Relaxed surfaces of Ac2BaPtPd2 (Cmcm)

Miller indices refer to the conventional cell with roughly a = 4.2 Å, b = 35.2 Å, c = 4.6 Å. A slab's termination, or an adsorbate's site, needn't be the most stable one. Unless it was free, the lattice is the bulk crystal's, which may come from another functional.

A (010) slab (4 Ac, 2 Ba, 4 Pd and 2 Pt atoms), relaxed in RPBE:
12
Lattice="4.2681 0 0 0 4.7298 0 0 0 30.9752" pbc="T T F"
Ba 0 1.182 7.874
Pd 2.134 3.547 8.915
Pd 2.134 1.182 10.675
Ac 0 3.547 11.247
Ac 2.134 1.182 13.932
Pt 0 3.547 14.413
Pt 0 1.182 16.562
Ac 2.134 3.547 17.044
Ac 0 1.182 19.729
Pd 2.134 3.547 20.3
Pd 2.134 1.182 22.06
Ba 0 3.547 23.101

A (010) slab with O added as an adsorbate (8 Ac, 4 Ba, 1 O, 8 Pd and 4 Pt atoms), relaxed in RPBE with the first 16 atoms held:
25
Lattice="4.2681 4.7298 0 -4.2681 4.7298 0 0 0 30.9752" pbc="T T F"
Ba 0 1.182 6.624
Ba 0 5.912 6.624
Pd -2.134 3.547 7.665
Pd 2.134 3.547 7.665
Pd -2.134 5.912 9.425
Pd 2.134 5.912 9.425
Ac 0 3.547 9.997
Ac 0 8.277 9.997
Ac -2.134 5.912 12.682
Ac 2.134 5.912 12.682
Pt 0 3.547 13.163
Pt 0 8.277 13.163
Pt 0 1.182 15.312
Pt 0 5.912 15.312
Ac -2.134 3.547 15.794
Ac 2.134 3.547 15.794
Ac 0.002 1.178 18.478
Ac -0.004 5.908 18.479
Pd -2.135 3.538 18.99
Pd 2.134 3.551 18.969
Pd -2.137 5.71 20.687
Pd 2.133 5.932 20.721
Ba 0.139 3.472 22.039
Ba -0.147 8.202 22.038
O -2.138 6.926 22.473

A (010) slab with O added as an adsorbate (8 Ac, 4 Ba, 1 O, 8 Pd and 4 Pt atoms), relaxed in RPBE with the first 16 atoms held:
25
Lattice="4.2681 4.7298 0 -4.2681 4.7298 0 0 0 30.9752" pbc="T T F"
Ba 0 1.182 6.624
Ba 0 5.912 6.624
Pd -2.134 3.547 7.665
Pd 2.134 3.547 7.665
Pd -2.134 5.912 9.425
Pd 2.134 5.912 9.425
Ac 0 3.547 9.997
Ac 0 8.277 9.997
Ac -2.134 5.912 12.682
Ac 2.134 5.912 12.682
Pt 0 3.547 13.163
Pt 0 8.277 13.163
Pt 0 1.182 15.312
Pt 0 5.912 15.312
Ac -2.134 3.547 15.794
Ac 2.134 3.547 15.794
Ac 0 5.913 18.436
Ac 0 1.183 18.661
Pd -2.134 3.548 19.032
Pd 2.134 3.548 19.032
Pd -1.755 5.913 20.844
Pd 1.755 5.913 20.844
O 0 1.183 21.059
Ba 0 3.418 22.007
Ba 0 8.407 22.008
